Relaxed structures: I4/mmm TiGa3(001) on P-43m Cu3NbS4(100)

4 cells of TiGa3(001) on 2 of Cu3NbS4(100), with [010] along [011]; the film is strained by +2.7% and +2.7% in the plane and −1.6% along its normal. The learned potential PET-MAD placed the film on the substrate, for up to three pairs of terminations. DFT then relaxed up to 6 Å on each side of the interface, with the rest of the substrate held and the rest of the film rigid, and the same atoms of each slab alone.

The interface (24 Cu, 36 Ga, 8 Nb, 32 S and 12 Ti atoms), relaxed in r2SCAN+rVV10:
112
Lattice="5.4478 5.4478 0 -5.4478 5.4478 0 0 0 48" pbc="T T F"
Cu 2.723 2.729 7.437
S 1.376 1.378 8.597
S -1.334 4.114 8.6
S 1.337 6.786 8.598
S -1.372 9.522 8.596
Nb -2.721 2.725 9.781
Cu 0 2.785 9.929
Cu -2.665 5.447 9.927
Cu 2.659 5.452 9.928
Cu 0.005 8.108 9.931
Nb 2.727 2.726 9.965
S 4.041 6.854 11.181
S 1.407 9.488 11.181
S 1.392 4.055 11.285
S -1.394 6.839 11.287
Cu -2.723 2.725 12.578
Cu 2.723 2.725 12.651
S 1.389 1.389 14.003
S -1.389 4.059 14.003
S 4.058 4.059 14.003
S 1.389 6.837 14.003
Nb -2.724 2.724 15.337
Cu 0 2.724 15.337
Nb 2.724 2.724 15.337
Cu -2.724 5.448 15.337
Cu 2.724 5.448 15.337
Cu 0 8.172 15.337
S -1.389 1.389 16.672
S -4.059 4.059 16.672
S 1.389 4.059 16.672
S -1.389 6.837 16.672
Cu -2.724 2.724 18.061
Cu 2.724 2.724 18.061
S 1.389 1.389 19.451
S -1.389 4.059 19.451
S 4.058 4.059 19.451
S 1.389 6.837 19.451
Nb -2.724 2.724 20.785
Cu 0 2.724 20.785
Nb 2.724 2.724 20.785
Cu -2.724 5.448 20.785
Cu 2.724 5.448 20.785
Cu 0 8.172 20.785
S -1.389 1.389 22.12
S -4.059 4.059 22.12
S 1.389 4.059 22.12
S -1.389 6.837 22.12
Cu -2.721 2.727 23.428
Cu 2.727 2.727 23.619
S -1.367 4.079 24.725
S 1.376 6.822 24.726
S -3.987 6.907 25.054
S -1.451 9.442 25.053
Nb -2.718 2.726 26.054
Cu -0.002 2.84 26.115
Cu -2.606 5.443 26.115
Cu 2.618 5.458 26.115
Cu 0.013 8.063 26.116
Nb -2.718 8.174 26.6
S -1.366 1.376 27.403
S -4.069 4.078 27.404
S 1.152 4.305 27.453
S -1.139 6.596 27.452
Cu -2.717 2.727 28.654
Ga -4.088 6.804 29.745
Ga -1.347 9.544 29.745
Ti 1.441 4.016 29.849
Ti -1.428 6.885 29.849
Ga -1.286 4.158 30.024
Ga 1.299 6.743 30.024
Ti -1.285 1.293 30.079
Ti -4.15 4.158 30.079
Ga -2.717 8.174 32.021
Ga -2.717 2.726 32.111
Ga 0.02 2.711 32.059
Ga 2.745 5.437 32.059
Ga -5.441 5.45 32.106
Ga -2.732 5.463 32.059
Ga 0.007 5.45 32.093
Ga -0.006 8.188 32.059
Ga -1.357 1.365 34.225
Ga -4.079 4.087 34.225
Ga 1.376 4.079 34.216
Ti -4.073 6.818 34.24
Ga -1.364 6.82 34.216
Ti -1.363 9.529 34.241
Ti -1.346 4.097 34.267
Ti 1.359 6.802 34.267
Ga -2.716 2.728 36.402
Ga 0.008 2.726 36.404
Ga -2.716 5.45 36.404
Ga 2.732 5.45 36.404
Ga -5.44 5.452 36.402
Ga 0.008 5.452 36.402
Ga -2.716 8.176 36.402
Ga 0.008 8.174 36.404
Ti -1.359 1.361 38.478
Ti -4.083 4.085 38.478
Ga -1.357 4.087 38.546
Ti 1.365 4.085 38.478
Ga -4.081 6.811 38.546
Ti -1.359 6.809 38.478
Ga 1.367 6.811 38.546
Ga -1.357 9.534 38.546
Ga 0.005 0.009 40.65
Ga -2.719 2.733 40.65
Ga 0.008 2.728 40.65
Ga 2.729 2.733 40.65
Ga -2.716 5.452 40.65
Ga 0.005 5.457 40.65
Ga 2.732 5.452 40.65
Ga 0.008 8.176 40.65

The strained slab of I4/mmm TiGa3(001) alone (36 Ga and 12 Ti atoms), relaxed in r2SCAN+rVV10:
48
Lattice="5.4478 5.4478 0 -5.4478 5.4478 0 0 0 25.6" pbc="T T F"
Ga -1.358 4.088 7.417
Ga -4.082 6.81 7.418
Ga 1.366 6.81 7.42
Ga -1.358 9.535 7.417
Ti -1.358 1.364 7.719
Ti -4.082 4.087 7.719
Ti 1.366 4.087 7.719
Ti -1.358 6.812 7.719
Ga 0.004 0.004 9.727
Ga -2.72 2.727 9.727
Ga 0.004 2.726 9.727
Ga 2.727 2.727 9.727
Ga -2.72 5.45 9.726
Ga 0.004 5.451 9.727
Ga 2.728 5.45 9.727
Ga 0.004 8.174 9.727
Ga -1.36 1.365 11.862
Ti 1.364 1.364 11.945
Ga -4.083 4.088 11.861
Ti -1.36 4.088 11.948
Ga 1.364 4.088 11.862
Ti 4.088 4.088 11.948
Ga -1.36 6.812 11.862
Ti 1.364 6.812 11.945
Ga 0.005 0.005 14.072
Ga -2.719 2.729 14.072
Ga 0.004 2.727 14.074
Ga 2.729 2.729 14.072
Ga -2.72 5.45 14.074
Ga 0.005 5.453 14.072
Ga 2.728 5.45 14.074
Ga 0.004 8.174 14.074
Ti -1.362 1.362 16.148
Ti -4.086 4.086 16.148
Ti 1.362 4.085 16.148
Ti -1.362 6.809 16.148
Ga 1.364 1.364 16.217
Ga -1.36 4.088 16.217
Ga 4.088 4.087 16.217
Ga 1.364 6.811 16.217
Ga 0.002 0.01 18.321
Ga -2.722 2.734 18.321
Ga 0.004 2.729 18.321
Ga 2.726 2.733 18.321
Ga -2.719 5.453 18.321
Ga 0.002 5.457 18.321
Ga 2.728 5.453 18.321
Ga 0.005 8.177 18.321

The interface (24 Cu, 36 Ga, 8 Nb, 32 S and 12 Ti atoms), relaxed in r2SCAN+rVV10:
112
Lattice="5.4478 5.4478 0 -5.4478 5.4478 0 0 0 48" pbc="T T F"
Cu 2.723 2.729 7.321
S 1.376 1.378 8.482
S -1.334 4.114 8.485
S 1.337 6.786 8.483
S -1.372 9.522 8.48
Nb -2.721 2.725 9.665
Nb 2.727 2.726 9.85
Cu 0 2.785 9.813
Cu -2.665 5.447 9.811
Cu 2.659 5.452 9.813
Cu 0.005 8.108 9.815
S 4.041 6.854 11.065
S 1.407 9.488 11.066
S 1.392 4.055 11.169
S -1.394 6.839 11.171
Cu -2.723 2.725 12.462
Cu 2.723 2.725 12.535
S 1.389 1.389 13.887
S -1.389 4.059 13.887
S 4.058 4.059 13.887
S 1.389 6.837 13.887
Nb -2.724 2.724 15.222
Cu 0 2.724 15.222
Nb 2.724 2.724 15.222
Cu -2.724 5.448 15.222
Cu 2.724 5.448 15.222
Cu 0 8.172 15.222
S -1.389 1.389 16.556
S -4.059 4.059 16.556
S 1.389 4.059 16.556
S -1.389 6.837 16.556
Cu -2.724 2.724 17.946
Cu 2.724 2.724 17.946
S 1.389 1.389 19.335
S -1.389 4.059 19.335
S 4.058 4.059 19.335
S 1.389 6.837 19.335
Nb -2.724 2.724 20.67
Cu 0 2.724 20.67
Nb 2.724 2.724 20.67
Cu -2.724 5.448 20.67
Cu 2.724 5.448 20.67
Cu 0 8.172 20.67
S -1.389 1.389 22.004
S -4.059 4.059 22.004
S 1.389 4.059 22.004
S -1.389 6.837 22.004
Cu -2.724 2.724 23.354
Cu 2.724 2.723 23.413
S -1.385 4.062 24.697
S 1.384 6.832 24.696
S -4.04 6.854 24.779
S -1.407 9.487 24.78
Cu 0.002 2.76 26.034
Cu -2.687 5.447 26.036
Cu 2.685 5.445 26.034
Cu -0.001 8.133 26.036
Nb 2.724 8.17 26.03
Nb -2.724 8.17 26.178
S 1.302 4.143 27.346
S -1.304 6.749 27.347
S 4.084 6.809 27.322
S 1.364 9.528 27.327
Cu 2.728 8.161 28.796
Ga 1.417 4.024 29.955
Ga -1.27 4.164 30.032
Ga 1.276 6.711 30.031
Ga -1.41 6.851 29.956
Ga 4.181 6.706 30.104
Ga -4.066 6.816 30.051
Ga -1.376 9.506 30.051
Ga 1.272 9.614 30.102
Ti 0.005 5.437 32.002
Ti 2.729 8.161 32.034
Ga 0.019 2.723 32.148
Ga 2.718 5.422 32.149
Ga -2.708 5.451 32.148
Ga -0.01 8.149 32.148
Ti -2.719 8.16 32.108
Ti 0.006 10.884 32.115
Ga -1.364 4.068 34.231
Ga -4.079 6.801 34.243
Ga 1.372 6.804 34.231
Ga 4.085 6.803 34.245
Ga -1.36 9.52 34.243
Ga 1.371 9.518 34.245
Ga 1.361 4.08 34.255
Ga -1.352 6.793 34.255
Ti 0.003 2.713 36.372
Ti -2.721 5.437 36.372
Ga 0.003 5.438 36.441
Ti 2.727 5.437 36.372
Ga -2.721 8.162 36.441
Ti 0.003 8.161 36.372
Ga 2.727 8.162 36.441
Ga 0.003 10.886 36.441
Ga -1.352 1.353 38.581
Ga -4.076 4.077 38.581
Ga -1.351 4.071 38.582
Ga 1.372 4.077 38.581
Ga -4.075 6.795 38.582
Ga -1.352 6.801 38.581
Ga 1.373 6.795 38.582
Ga -1.351 9.519 38.582
Ti 0.011 5.43 40.617
Ti -2.713 8.154 40.617
Ti 2.735 8.154 40.617
Ti 0.011 10.878 40.617
Ga 0.008 2.702 40.793
Ga -2.716 5.426 40.793
Ga 2.732 5.426 40.793
Ga 0.008 8.149 40.793

The strained slab of I4/mmm TiGa3(001) alone (36 Ga and 12 Ti atoms), relaxed in r2SCAN+rVV10:
48
Lattice="5.4478 5.4478 0 -5.4478 5.4478 0 0 0 24" pbc="T T F"
Ga -1.359 4.076 6.649
Ga 1.364 4.077 6.649
Ga -4.083 6.8 6.649
Ga -1.359 6.8 6.649
Ga 1.364 6.8 6.649
Ga 4.089 6.8 6.649
Ga -1.359 9.524 6.648
Ga 1.365 9.524 6.649
Ti 0.002 5.438 8.703
Ti -2.722 8.162 8.703
Ti 2.725 8.162 8.703
Ti 0.002 10.886 8.703
Ga 0.002 2.714 8.774
Ga -2.722 5.438 8.774
Ga 2.725 5.438 8.773
Ga 0.001 8.162 8.774
Ga -1.361 4.075 10.844
Ga 1.363 4.076 10.844
Ga -4.084 6.799 10.844
Ga -1.361 6.8 10.844
Ga 1.363 6.799 10.844
Ga 4.087 6.799 10.844
Ga -1.361 9.523 10.844
Ga 1.363 9.523 10.844
Ti 0 2.714 12.971
Ti -2.724 5.438 12.971
Ga 0 5.439 13.041
Ti 2.724 5.438 12.971
Ga -2.724 8.163 13.041
Ti 0 8.162 12.971
Ga 2.723 8.163 13.041
Ga 0 10.887 13.041
Ga -1.354 4.072 15.182
Ga 1.369 4.078 15.18
Ga -4.078 6.796 15.182
Ga -1.355 6.802 15.18
Ga 1.37 6.796 15.182
Ga 4.093 6.802 15.18
Ga -1.354 9.52 15.182
Ga 1.369 9.525 15.18
Ti 0.007 5.431 17.216
Ti -2.717 8.155 17.216
Ti 2.731 8.155 17.216
Ti 0.007 10.879 17.216
Ga 0.005 2.703 17.392
Ga -2.719 5.427 17.392
Ga 2.729 5.427 17.392
Ga 0.005 8.151 17.392
